Relaxed point defects in CoGeTe (Pbca)

Each is one defect in a periodic cell, named by the atoms that it adds and removes. Nearby atoms may have rearranged, and its site needn't be the most stable one. Unless it was free, the lattice is the bulk crystal's, which may come from another functional.

Ge in place of one Co atom (Co31Ge33Te32, charge +1), loosely relaxed in r2SCAN:
96
Lattice="0 -12.4158 0 0 -6.2079 11.1276 -12.337 -6.2079 0" pbc="T T T"
Ge -8.24 -16.881 0.735
Ge -1.046 -1.633 0.657
Ge -7.173 -13.79 0.758
Ge -8.229 -10.7 0.759
Ge -2.319 -10.678 0.774
Ge -7.173 -7.603 0.757
Ge -1.015 -7.605 0.777
Ge -2.093 -4.545 0.768
Ge -0.082 -11.775 1.034
Co -9.235 -14.806 1.24
Co -6.162 -11.717 1.236
Co -9.25 -8.624 1.228
Co -6.187 -5.514 1.238
Co -0.005 -5.525 1.244
Co -3.099 -2.464 1.23
Co -3.115 -8.603 1.257
Te -5.448 -15.583 1.965
Te -11.531 -15.448 2.049
Te -9.981 -12.459 1.964
Te -3.825 -12.508 2.002
Te -11.605 -9.375 1.962
Te -5.445 -9.363 1.967
Te -9.911 -6.297 1.987
Te -3.842 -6.261 1.975
Te -8.507 -15.565 3.618
Te -2.359 -15.581 3.62
Te -6.911 -12.46 3.614
Te -8.522 -9.374 3.611
Te -2.339 -9.38 3.628
Te -6.907 -6.255 3.619
Te -0.751 -6.241 3.63
Te -0.791 -12.518 3.84
Co -9.266 -17.927 4.332
Co -6.169 -14.823 4.343
Co -9.257 -11.723 4.334
Co -12.326 -8.647 4.333
Co -6.174 -8.614 4.338
Co -3.1 -5.51 4.347
Co -12.319 -14.803 4.371
Co -3.117 -11.719 4.399
Ge -10.258 -20.026 4.806
Ge -11.341 -16.908 4.808
Ge -5.165 -16.91 4.812
Ge -10.244 -13.806 4.816
Ge -4.107 -13.812 4.832
Ge -11.335 -10.718 4.813
Ge -5.178 -10.706 4.818
Ge -4.095 -7.604 4.81
Ge -8.25 -17.221 6.325
Ge -7.176 -14.113 6.328
Ge -1.007 -14.107 6.337
Ge -8.242 -11.015 6.323
Ge -7.176 -7.904 6.326
Ge -1.032 -7.921 6.337
Ge -2.078 -4.809 6.332
Ge -2.081 -11.021 6.365
Co -9.251 -19.307 6.79
Co -6.177 -16.207 6.797
Co -9.245 -13.103 6.801
Co -3.101 -13.109 6.83
Co -6.175 -9.995 6.801
Co -0.003 -9.998 6.819
Co -3.089 -6.897 6.801
Co -0.004 -3.798 6.803
Te -11.599 -18.572 7.537
Te -5.436 -18.567 7.519
Te -9.983 -15.46 7.522
Te -3.83 -15.463 7.519
Te -11.59 -12.351 7.496
Te -5.437 -12.357 7.531
Te -3.827 -9.251 7.537
Te -9.974 -9.243 7.489
Te -8.511 -18.552 9.167
Te -2.354 -18.565 9.17
Te -6.903 -15.448 9.174
Te -0.745 -15.44 9.175
Te -2.352 -12.358 9.192
Te -8.502 -12.348 9.165
Te -0.734 -9.283 9.181
Te -6.888 -9.231 9.17
Co -9.224 -22.386 9.841
Co -12.327 -19.313 9.912
Co -6.158 -19.295 9.895
Co -9.244 -16.19 9.896
Co -3.1 -16.188 9.879
Co -12.332 -13.12 9.868
Co -6.17 -13.091 9.898
Co -3.088 -10.002 9.903
Ge -11.265 -23.383 10.111
Ge -10.237 -20.312 10.372
Ge -11.313 -17.234 10.388
Ge -5.174 -17.215 10.362
Ge -10.246 -14.114 10.361
Ge -4.109 -14.101 10.377
Ge -5.167 -11.012 10.375
Ge -4.104 -7.916 10.377

Ge in place of one Co atom (Co31Ge33Te32, charge +3), loosely relaxed in r2SCAN:
96
Lattice="0 -12.4158 0 0 -6.2079 11.1276 -12.337 -6.2079 0" pbc="T T T"
Ge -1.083 -1.711 0.648
Ge -8.229 -16.896 0.739
Ge -7.178 -13.792 0.757
Ge -8.227 -10.695 0.76
Ge -2.344 -10.68 0.785
Ge -7.169 -7.61 0.759
Ge -1.047 -7.577 0.756
Ge -2.109 -4.56 0.776
Ge -0.084 -11.725 1.145
Co -9.239 -14.824 1.226
Co -6.17 -11.722 1.234
Co -9.249 -8.627 1.244
Co -6.181 -5.52 1.242
Co -0.007 -5.523 1.242
Co -3.127 -2.469 1.238
Co -3.124 -8.597 1.255
Te -5.462 -15.594 1.961
Te -11.54 -15.427 1.991
Te -9.976 -12.461 1.961
Te -3.849 -12.516 1.994
Te -11.598 -9.388 1.983
Te -5.447 -9.369 1.966
Te -9.891 -6.303 2
Te -3.849 -6.269 1.983
Te -8.511 -15.57 3.612
Te -2.376 -15.598 3.624
Te -6.911 -12.464 3.616
Te -8.515 -9.375 3.62
Te -2.349 -9.378 3.617
Te -6.902 -6.26 3.623
Te -0.75 -6.248 3.624
Te -0.793 -12.549 3.769
Co -9.258 -17.93 4.333
Co -12.326 -14.819 4.341
Co -6.174 -14.827 4.336
Co -9.256 -11.723 4.339
Co -12.332 -8.646 4.347
Co -6.17 -8.62 4.339
Co -3.096 -11.733 4.361
Co -3.097 -5.516 4.351
Ge -10.248 -20.032 4.817
Ge -11.318 -16.908 4.797
Ge -5.165 -16.913 4.814
Ge -10.243 -13.812 4.812
Ge -4.111 -13.818 4.821
Ge -11.324 -10.729 4.827
Ge -5.167 -10.71 4.813
Ge -4.101 -7.604 4.817
Ge -8.238 -17.222 6.327
Ge -7.174 -14.117 6.327
Ge -8.234 -11.018 6.327
Ge -2.087 -11.016 6.347
Ge -7.17 -7.904 6.328
Ge -1.048 -7.938 6.311
Ge -2.083 -4.808 6.342
Ge -1.011 -14.116 6.357
Co -9.245 -19.304 6.793
Co -12.336 -16.211 6.794
Co -6.17 -16.207 6.8
Co 0.001 -16.212 6.82
Co -9.245 -13.107 6.805
Co -3.098 -13.106 6.809
Co -6.164 -9.998 6.8
Co -3.083 -6.902 6.804
Te -11.594 -18.57 7.528
Te -5.43 -18.567 7.522
Te -9.976 -15.464 7.523
Te -3.832 -15.455 7.52
Te -11.583 -12.363 7.513
Te -5.437 -12.36 7.525
Te -3.82 -9.252 7.535
Te -9.959 -9.231 7.493
Te -2.362 -18.55 9.184
Te -8.506 -18.539 9.164
Te -6.902 -15.441 9.173
Te -0.762 -15.414 9.186
Te -8.493 -12.346 9.165
Te -2.354 -12.342 9.176
Te -0.722 -9.262 9.172
Te -6.88 -9.234 9.167
Co -9.21 -22.375 9.861
Co -12.33 -19.296 9.904
Co -6.169 -19.298 9.894
Co -9.244 -16.18 9.901
Co -3.103 -16.183 9.887
Co -6.168 -13.088 9.898
Co -3.079 -9.985 9.908
Ge -11.245 -23.366 10.03
Co -12.336 -13.066 9.975
Ge -10.234 -20.293 10.358
Ge -11.304 -17.226 10.39
Ge -5.185 -17.211 10.359
Ge -10.234 -14.101 10.387
Ge -4.113 -14.095 10.375
Ge -5.158 -11.014 10.378
Ge -4.117 -7.911 10.375

Ge in place of one Co atom (Co31Ge33Te32, charge +2, atomic moments summing to 1 μB), loosely relaxed in r2SCAN:
96
Lattice="0 -12.4158 0 0 -6.2079 11.1276 -12.337 -6.2079 0" pbc="T T T"
Ge -8.233 -16.888 0.737
Ge -1.067 -1.668 0.674
Ge -7.175 -13.793 0.756
Ge -8.226 -10.7 0.76
Ge -2.33 -10.677 0.775
Ge -7.169 -7.606 0.758
Ge -1.033 -7.591 0.769
Ge -2.1 -4.553 0.772
Ge -0.082 -11.752 1.082
Co -9.237 -14.814 1.234
Co -6.165 -11.722 1.233
Co -9.245 -8.627 1.239
Co -6.183 -5.518 1.24
Co -0.007 -5.524 1.245
Co -3.115 -2.47 1.237
Co -3.123 -8.601 1.254
Te -5.457 -15.59 1.964
Te -11.538 -15.437 2.019
Te -9.977 -12.459 1.961
Te -3.836 -12.513 1.997
Te -11.598 -9.385 1.976
Te -5.449 -9.368 1.966
Te -9.898 -6.3 1.989
Te -3.845 -6.266 1.98
Te -8.51 -15.567 3.615
Te -2.372 -15.59 3.625
Te -6.91 -12.461 3.614
Te -8.516 -9.377 3.617
Te -2.346 -9.375 3.622
Te -6.901 -6.257 3.621
Te -0.75 -6.245 3.629
Te -0.793 -12.541 3.796
Co -9.261 -17.93 4.329
Co -6.173 -14.824 4.34
Co -9.256 -11.725 4.337
Co -12.33 -8.647 4.337
Co -6.17 -8.616 4.339
Co -12.324 -14.812 4.356
Co -3.103 -11.726 4.377
Co -3.098 -5.514 4.351
Ge -10.253 -20.03 4.808
Ge -11.328 -16.909 4.796
Ge -5.165 -16.911 4.814
Ge -10.244 -13.81 4.814
Ge -4.11 -13.813 4.826
Ge -11.328 -10.724 4.822
Ge -5.171 -10.708 4.815
Ge -4.097 -7.604 4.817
Ge -8.245 -17.222 6.324
Ge -7.175 -14.114 6.328
Ge -1.01 -14.109 6.346
Ge -8.238 -11.016 6.325
Ge -7.173 -7.904 6.327
Ge -1.038 -7.928 6.325
Ge -2.08 -4.808 6.339
Ge -2.085 -11.015 6.356
Co -9.249 -19.305 6.789
Co -12.335 -16.209 6.801
Co -6.175 -16.207 6.799
Co -0.002 -16.209 6.811
Co -9.245 -13.104 6.802
Co -3.1 -13.105 6.818
Co -6.17 -9.996 6.799
Co -3.084 -6.9 6.805
Te -11.598 -18.571 7.534
Te -5.432 -18.566 7.518
Te -9.978 -15.462 7.523
Te -3.833 -15.457 7.517
Te -11.585 -12.353 7.505
Te -5.438 -12.357 7.528
Te -3.825 -9.252 7.537
Te -9.965 -9.235 7.491
Te -2.358 -18.558 9.178
Te -8.511 -18.547 9.164
Te -6.904 -15.443 9.175
Te -0.756 -15.424 9.18
Te -8.499 -12.346 9.165
Te -2.354 -12.35 9.184
Te -0.73 -9.274 9.176
Te -6.882 -9.235 9.167
Co -9.216 -22.378 9.852
Co -12.331 -19.303 9.911
Co -6.164 -19.297 9.892
Co -9.244 -16.188 9.9
Co -3.104 -16.184 9.88
Co -12.334 -13.094 9.934
Co -6.17 -13.088 9.897
Co -3.084 -9.994 9.906
Ge -11.254 -23.373 10.067
Ge -10.237 -20.301 10.367
Ge -11.31 -17.229 10.39
Ge -5.18 -17.213 10.359
Ge -10.238 -14.111 10.376
Ge -4.112 -14.097 10.374
Ge -5.162 -11.013 10.377
Ge -4.111 -7.915 10.378

Ge in place of one Te atom (Co32Ge33Te31, charge -1, atomic moments summing to 0.9 μB), loosely relaxed in r2SCAN:
96
Lattice="0 -12.4158 0 0 -6.2079 11.1276 -12.337 -6.2079 0" pbc="T T T"
Ge -7.197 -13.81 0.748
Ge -1.023 -7.609 0.731
Ge -8.254 -16.916 0.754
Ge -8.257 -10.712 0.754
Ge -2.077 -10.712 0.756
Ge -7.193 -7.605 0.752
Ge -2.079 -4.504 0.754
Ge -1.02 -1.401 0.754
Co -9.271 -14.839 1.222
Co -6.184 -11.733 1.232
Co -0.009 -11.736 1.232
Co -9.27 -8.632 1.234
Co -3.098 -8.637 1.23
Co -6.182 -5.525 1.232
Co -0.012 -5.525 1.216
Co -3.095 -2.424 1.237
Te -5.448 -15.58 1.949
Te -9.999 -12.476 1.946
Te -11.62 -15.581 1.951
Te -3.826 -12.476 1.964
Te -11.62 -9.383 1.951
Te -5.449 -9.374 1.952
Te -9.997 -6.268 1.964
Te -3.825 -6.274 1.956
Te -8.536 -15.573 3.604
Te -2.358 -15.57 3.617
Te -6.915 -12.46 3.612
Te -0.742 -12.46 3.608
Te -8.539 -9.355 3.611
Te -2.356 -9.367 3.609
Te -6.916 -6.256 3.609
Te -0.746 -6.257 3.599
Co -9.271 -17.926 4.346
Co -6.172 -14.823 4.332
Co -9.265 -11.717 4.334
Co -3.084 -11.724 4.345
Co -6.173 -8.62 4.336
Co -0.001 -8.617 4.324
Co -3.096 -5.512 4.332
Co -0.008 -14.815 4.352
Ge -10.298 -19.992 4.844
Ge -5.17 -16.917 4.804
Ge -10.271 -13.812 4.801
Ge -4.089 -13.811 4.813
Ge -11.339 -10.704 4.805
Ge -5.159 -10.708 4.81
Ge -4.097 -7.605 4.805
Ge -11.346 -16.951 4.877
Ge -8.255 -17.241 6.332
Ge -7.19 -14.128 6.32
Ge -2.008 -11.061 6.334
Ge -8.262 -11.01 6.329
Ge -7.194 -7.913 6.327
Ge -1.009 -7.928 6.32
Ge -2.077 -4.816 6.319
Ge -0.939 -14.085 6.381
Co -9.285 -19.311 6.799
Co -12.334 -16.219 6.81
Co -6.177 -16.215 6.793
Co -9.258 -13.111 6.791
Co -3.073 -13.107 6.801
Co -6.17 -10.008 6.795
Co -3.081 -6.906 6.787
Co -0.007 -3.806 6.796
Te -10.006 -21.644 7.522
Te -5.43 -18.579 7.521
Te -10.002 -15.491 7.521
Te -3.812 -15.465 7.516
Te -11.604 -12.371 7.518
Te -5.441 -12.38 7.517
Te -3.805 -9.27 7.512
Ge -11.551 -18.504 7.583
Te -8.55 -18.561 9.15
Te -2.354 -18.568 9.163
Te -6.906 -15.462 9.174
Te -0.736 -15.464 9.175
Te -8.526 -12.355 9.164
Te -2.338 -12.35 9.163
Te -6.902 -9.251 9.172
Te -0.733 -9.255 9.169
Co -0.012 -13.115 9.849
Co -9.252 -22.407 9.89
Co -6.172 -19.308 9.891
Co -9.256 -16.201 9.889
Co -3.085 -16.206 9.895
Co -6.167 -13.101 9.892
Co -3.083 -9.99 9.895
Co -0.004 -6.891 9.896
Ge -10.28 -20.325 10.344
Ge -11.34 -17.264 10.296
Ge -11.325 -23.438 10.373
Ge -5.162 -17.231 10.369
Ge -10.277 -14.131 10.37
Ge -4.094 -14.121 10.366
Ge -5.158 -11.021 10.369
Ge -4.103 -7.917 10.369

Te in place of one Co atom (Co31Ge32Te33, charge +1), loosely relaxed in r2SCAN:
96
Lattice="0 -12.4158 0 0 -6.2079 11.1276 -12.337 -6.2079 0" pbc="T T T"
Ge -1.077 -1.781 0.539
Ge -8.226 -16.886 0.743
Ge -2.501 -10.669 0.737
Ge -7.171 -13.796 0.762
Ge -8.226 -10.705 0.763
Ge -7.161 -7.591 0.763
Ge -1.005 -7.608 0.792
Ge -2.102 -4.562 0.776
Te -0.163 -11.784 0.991
Co -9.226 -14.802 1.247
Co -6.166 -11.727 1.241
Co -9.221 -8.629 1.228
Co -6.162 -5.504 1.243
Co 0.001 -5.516 1.248
Co -3.12 -2.471 1.234
Co -3.13 -8.578 1.261
Te -5.449 -15.583 1.972
Te -9.97 -12.452 1.966
Te -3.848 -12.54 2.024
Te -11.59 -9.358 1.958
Te -5.449 -9.362 1.973
Te -9.788 -6.324 2.048
Te -3.837 -6.256 1.985
Te -11.516 -15.377 2.097
Te -8.499 -15.574 3.625
Te -2.358 -15.57 3.614
Te -6.911 -12.459 3.62
Te -8.512 -9.38 3.617
Te -2.337 -9.374 3.631
Te -6.873 -6.243 3.64
Te -0.749 -6.235 3.639
Te -0.786 -12.515 3.943
Co -6.167 -14.821 4.348
Co -9.258 -11.727 4.334
Co -12.316 -8.658 4.33
Co -6.169 -8.609 4.342
Co -3.096 -5.497 4.349
Co -9.215 -17.926 4.372
Co -12.306 -14.805 4.384
Co -3.122 -11.708 4.411
Ge -10.244 -20.024 4.815
Ge -11.304 -16.907 4.83
Ge -5.153 -16.902 4.826
Ge -10.234 -13.811 4.822
Ge -4.111 -13.805 4.841
Ge -11.331 -10.716 4.811
Ge -5.18 -10.699 4.823
Ge -4.084 -7.604 4.808
Ge -7.172 -14.111 6.33
Ge -8.239 -11.015 6.32
Ge -7.175 -7.901 6.331
Ge -1.058 -7.933 6.313
Ge -2.086 -4.793 6.33
Ge -8.235 -17.218 6.352
Ge -1.005 -14.099 6.353
Ge -2.089 -11.006 6.371
Co -9.244 -19.313 6.803
Co -6.173 -16.197 6.809
Co -0.003 -16.204 6.806
Co -9.236 -13.101 6.8
Co -3.103 -13.097 6.836
Co -6.178 -9.991 6.805
Co 0.001 -9.992 6.816
Co -3.095 -6.894 6.797
Te -11.592 -12.371 7.436
Te -11.591 -18.572 7.546
Te -5.433 -18.56 7.519
Te -9.978 -15.459 7.533
Te -3.84 -15.446 7.506
Te -5.439 -12.351 7.537
Te -9.967 -9.236 7.488
Te -3.837 -9.242 7.544
Te -2.362 -18.567 9.143
Te -0.737 -9.316 9.131
Te -8.513 -18.553 9.177
Te -6.911 -15.44 9.177
Te -0.776 -15.425 9.176
Te -8.499 -12.352 9.165
Te -2.353 -12.359 9.193
Te -6.891 -9.235 9.17
Co -9.22 -22.389 9.844
Co -3.138 -16.17 9.846
Co -0.01 -6.943 9.783
Ge -11.259 -23.404 9.942
Co -12.328 -19.314 9.924
Co -6.165 -19.298 9.895
Co -9.242 -16.191 9.901
Co -6.173 -13.081 9.901
Co -3.086 -10.008 9.901
Ge -10.238 -20.319 10.383
Ge -11.31 -17.237 10.388
Ge -5.2 -17.214 10.353
Ge -10.241 -14.116 10.363
Ge -4.12 -14.085 10.372
Ge -5.159 -11.009 10.379
Ge -4.116 -7.921 10.378

Te in place of one Co atom (Co31Ge32Te33, charge +3), loosely relaxed in r2SCAN:
96
Lattice="0 -12.4158 0 0 -6.2079 11.1276 -12.337 -6.2079 0" pbc="T T T"
Ge -1.071 -1.789 0.576
Ge -8.203 -16.852 0.711
Ge -7.145 -7.62 0.746
Ge -7.171 -13.784 0.756
Ge -8.212 -10.698 0.753
Ge -2.512 -10.679 0.761
Ge -1.023 -7.594 0.781
Ge -2.107 -4.57 0.776
Te -0.093 -11.792 1.037
Co -9.225 -14.802 1.242
Co -6.157 -11.717 1.236
Co -9.24 -8.629 1.227
Co -6.177 -5.518 1.236
Co -0.002 -5.518 1.247
Co -3.124 -2.476 1.234
Co -3.122 -8.583 1.268
Te -5.459 -15.593 1.97
Te -9.972 -12.45 1.964
Te -3.843 -12.547 2.031
Te -11.596 -9.373 1.968
Te -5.446 -9.366 1.98
Te -9.728 -6.333 2.019
Te -3.846 -6.261 1.989
Te -11.511 -15.352 2.091
Te -8.504 -15.568 3.623
Te -2.364 -15.584 3.62
Te -6.913 -12.463 3.617
Te -8.521 -9.385 3.618
Te -2.342 -9.381 3.638
Te -6.886 -6.263 3.638
Te -0.756 -6.233 3.64
Te -0.802 -12.527 3.952
Co -9.26 -17.927 4.343
Co -6.169 -14.822 4.346
Co -9.257 -11.725 4.332
Co -12.323 -8.663 4.33
Co -6.177 -8.617 4.341
Co -12.317 -14.797 4.384
Co -3.127 -11.716 4.414
Co -3.102 -5.509 4.352
Ge -10.258 -20.036 4.813
Ge -11.332 -16.904 4.817
Ge -5.15 -16.894 4.827
Ge -10.234 -13.806 4.821
Ge -4.114 -13.813 4.848
Ge -11.332 -10.721 4.813
Ge -5.185 -10.709 4.826
Ge -4.1 -7.608 4.817
Ge -8.242 -17.222 6.335
Ge -7.175 -14.108 6.328
Ge -8.238 -11.015 6.321
Ge -7.178 -7.901 6.329
Ge -1.061 -7.931 6.325
Ge -2.081 -4.802 6.334
Ge -1.008 -14.104 6.357
Ge -2.094 -11.008 6.38
Co -9.251 -19.304 6.791
Co -6.177 -16.204 6.801
Co -0.001 -16.209 6.805
Co -9.241 -13.099 6.803
Co -3.108 -13.105 6.838
Co -6.178 -9.992 6.804
Co -0.001 -9.991 6.817
Co -3.095 -6.896 6.8
Te -11.594 -18.567 7.544
Te -5.438 -18.562 7.518
Te -9.98 -15.457 7.522
Te -3.842 -15.452 7.514
Te -11.589 -12.358 7.464
Te -5.439 -12.352 7.534
Te -9.965 -9.231 7.478
Te -3.838 -9.243 7.545
Te -2.364 -18.569 9.146
Te -8.511 -18.549 9.165
Te -6.905 -15.443 9.167
Te -0.767 -15.418 9.168
Te -2.354 -12.353 9.194
Te -8.491 -12.347 9.161
Te -0.731 -9.297 9.153
Te -6.882 -9.224 9.164
Co -9.206 -22.375 9.833
Ge -11.245 -23.364 9.933
Co -12.329 -19.314 9.92
Co -6.163 -19.292 9.892
Co -9.238 -16.189 9.896
Co -3.108 -16.183 9.857
Co -6.17 -13.089 9.895
Co -3.084 -10.001 9.907
Co -0.002 -6.91 9.858
Ge -5.194 -17.211 10.345
Ge -10.237 -14.115 10.345
Ge -10.231 -20.305 10.374
Ge -11.305 -17.236 10.39
Ge -4.112 -14.088 10.371
Ge -5.162 -11.011 10.371
Ge -4.116 -7.917 10.375

Te in place of one Co atom (Co31Ge32Te33, charge +2, atomic moments summing to 0.9 μB), loosely relaxed in r2SCAN:
96
Lattice="0 -12.4158 0 0 -6.2079 11.1276 -12.337 -6.2079 0" pbc="T T T"
Ge -1.075 -1.787 0.553
Ge -8.214 -16.865 0.727
Ge -7.172 -13.789 0.76
Ge -8.218 -10.703 0.757
Ge -2.505 -10.673 0.752
Ge -7.152 -7.607 0.755
Ge -1.014 -7.6 0.788
Ge -2.106 -4.567 0.776
Te -0.119 -11.795 1.013
Co -9.226 -14.799 1.247
Co -6.159 -11.722 1.239
Co -9.233 -8.631 1.226
Co -6.171 -5.511 1.24
Co -0.002 -5.515 1.248
Co -3.121 -2.474 1.234
Co -3.126 -8.58 1.266
Te -5.453 -15.586 1.97
Te -3.843 -12.542 2.027
Te -9.971 -12.448 1.964
Te -11.595 -9.365 1.963
Te -5.447 -9.363 1.977
Te -9.749 -6.332 2.034
Te -3.842 -6.258 1.987
Te -11.517 -15.364 2.097
Te -8.502 -15.568 3.625
Te -2.359 -15.578 3.616
Te -6.913 -12.46 3.618
Te -8.517 -9.382 3.617
Te -2.339 -9.377 3.637
Te -6.878 -6.253 3.64
Te -0.752 -6.235 3.64
Te -0.794 -12.521 3.947
Co -6.168 -14.821 4.346
Co -9.258 -11.725 4.333
Co -12.319 -8.66 4.33
Co -6.174 -8.614 4.342
Co -3.098 -5.503 4.35
Co -9.24 -17.925 4.357
Co -12.313 -14.8 4.387
Co -3.124 -11.712 4.412
Ge -10.251 -20.031 4.814
Ge -11.32 -16.904 4.824
Ge -5.151 -16.898 4.825
Ge -10.235 -13.807 4.82
Ge -4.111 -13.809 4.844
Ge -11.333 -10.718 4.812
Ge -5.182 -10.704 4.824
Ge -4.093 -7.606 4.812
Ge -8.238 -17.22 6.343
Ge -7.173 -14.11 6.329
Ge -8.238 -11.015 6.32
Ge -7.176 -7.902 6.331
Ge -1.061 -7.933 6.32
Ge -2.083 -4.797 6.332
Ge -1.006 -14.101 6.355
Ge -2.092 -11.008 6.376
Co -9.247 -19.308 6.796
Co -6.174 -16.2 6.804
Co -0.002 -16.206 6.806
Co -9.238 -13.099 6.801
Co -3.105 -13.102 6.837
Co -6.177 -9.993 6.805
Co -0.001 -9.992 6.819
Co -3.096 -6.894 6.797
Te -11.591 -12.366 7.448
Te -11.592 -18.569 7.546
Te -5.436 -18.561 7.519
Te -9.979 -15.457 7.526
Te -3.84 -15.449 7.511
Te -5.439 -12.353 7.535
Te -9.966 -9.234 7.482
Te -3.838 -9.242 7.545
Te -2.365 -18.57 9.144
Te -0.736 -9.308 9.141
Te -8.512 -18.552 9.171
Te -6.909 -15.441 9.171
Te -0.771 -15.422 9.173
Te -2.354 -12.356 9.194
Te -8.495 -12.349 9.163
Te -6.886 -9.229 9.167
Co -9.214 -22.382 9.838
Co -0.007 -6.928 9.817
Ge -11.252 -23.386 9.934
Co -12.329 -19.314 9.922
Co -6.164 -19.295 9.895
Co -9.241 -16.19 9.898
Co -3.122 -16.178 9.853
Co -6.172 -13.086 9.898
Co -3.087 -10.006 9.904
Ge -5.197 -17.212 10.349
Ge -10.235 -20.311 10.38
Ge -11.308 -17.236 10.389
Ge -10.24 -14.116 10.352
Ge -4.116 -14.087 10.373
Ge -5.162 -11.011 10.376
Ge -4.117 -7.92 10.377

Te in place of one Co atom (Co31Ge32Te33, charge +4, atomic moments summing to 1 μB), loosely relaxed in r2SCAN:
96
Lattice="0 -12.4158 0 0 -6.2079 11.1276 -12.337 -6.2079 0" pbc="T T T"
Ge -1.094 -1.803 0.573
Ge -8.196 -16.859 0.707
Ge -8.206 -10.697 0.749
Ge -7.142 -7.623 0.746
Ge -7.173 -13.786 0.755
Ge -2.521 -10.676 0.759
Ge -1.047 -7.578 0.768
Ge -2.115 -4.578 0.779
Te -0.088 -11.756 1.065
Co -9.228 -14.815 1.237
Co -6.158 -11.721 1.234
Co -9.237 -8.634 1.237
Co -6.174 -5.52 1.237
Co -0.005 -5.52 1.248
Co -3.136 -2.48 1.236
Co -3.131 -8.581 1.263
Te -5.467 -15.598 1.972
Te -9.969 -12.451 1.963
Te -3.852 -12.549 2.024
Te -11.592 -9.385 1.971
Te -5.449 -9.37 1.98
Te -9.714 -6.333 2.02
Te -3.851 -6.264 1.992
Te -11.513 -15.307 2.082
Te -8.503 -15.569 3.622
Te -2.378 -15.591 3.621
Te -6.909 -12.463 3.617
Te -8.514 -9.392 3.622
Te -2.346 -9.377 3.631
Te -6.881 -6.263 3.64
Te -0.76 -6.236 3.641
Te -0.804 -12.555 3.951
Co -9.253 -17.929 4.342
Co -6.173 -14.823 4.345
Co -9.254 -11.73 4.334
Co -12.326 -8.656 4.332
Co -6.174 -8.618 4.341
Co -12.32 -14.802 4.375
Co -3.112 -11.725 4.39
Co -3.103 -5.511 4.354
Ge -10.244 -20.04 4.813
Ge -11.312 -16.897 4.812
Ge -5.15 -16.894 4.829
Ge -10.232 -13.811 4.824
Ge -4.117 -13.816 4.843
Ge -11.322 -10.732 4.819
Ge -5.176 -10.709 4.823
Ge -4.102 -7.608 4.822
Ge -8.236 -17.222 6.336
Ge -7.175 -14.109 6.33
Ge -8.231 -11.018 6.323
Ge -7.175 -7.901 6.331
Ge -1.067 -7.938 6.318
Ge -2.085 -4.802 6.339
Ge -1.015 -14.109 6.381
Ge -2.1 -11.002 6.376
Co -12.335 -22.416 6.806
Co -9.25 -19.302 6.79
Co -12.334 -16.206 6.804
Co -6.176 -16.203 6.804
Co -9.243 -13.101 6.807
Co -3.111 -13.101 6.829
Co -6.17 -9.993 6.801
Co -3.093 -6.899 6.802
Te -11.593 -18.568 7.544
Te -5.435 -18.561 7.518
Te -9.975 -15.46 7.526
Te -3.844 -15.449 7.511
Te -11.59 -12.368 7.473
Te -5.441 -12.351 7.532
Te -9.955 -9.228 7.476
Te -3.835 -9.244 7.545
Te -2.366 -18.565 9.151
Te -8.511 -18.545 9.164
Te -6.908 -15.439 9.167
Te -0.773 -15.409 9.173
Te -8.49 -12.348 9.162
Te -2.356 -12.346 9.188
Te -0.726 -9.296 9.153
Te -6.878 -9.226 9.161
Co -9.201 -22.372 9.837
Ge -11.239 -23.354 9.907
Co -12.331 -19.307 9.917
Co -6.169 -19.294 9.89
Co -9.239 -16.188 9.9
Co -3.112 -16.181 9.853
Co -6.171 -13.087 9.894
Co -3.082 -9.994 9.909
Co -0.004 -6.897 9.895
Ge -5.199 -17.21 10.34
Ge -10.232 -20.3 10.365
Ge -11.301 -17.235 10.392
Ge -10.232 -14.112 10.359
Ge -4.116 -14.086 10.367
Ge -5.16 -11.011 10.372
Ge -4.123 -7.915 10.373
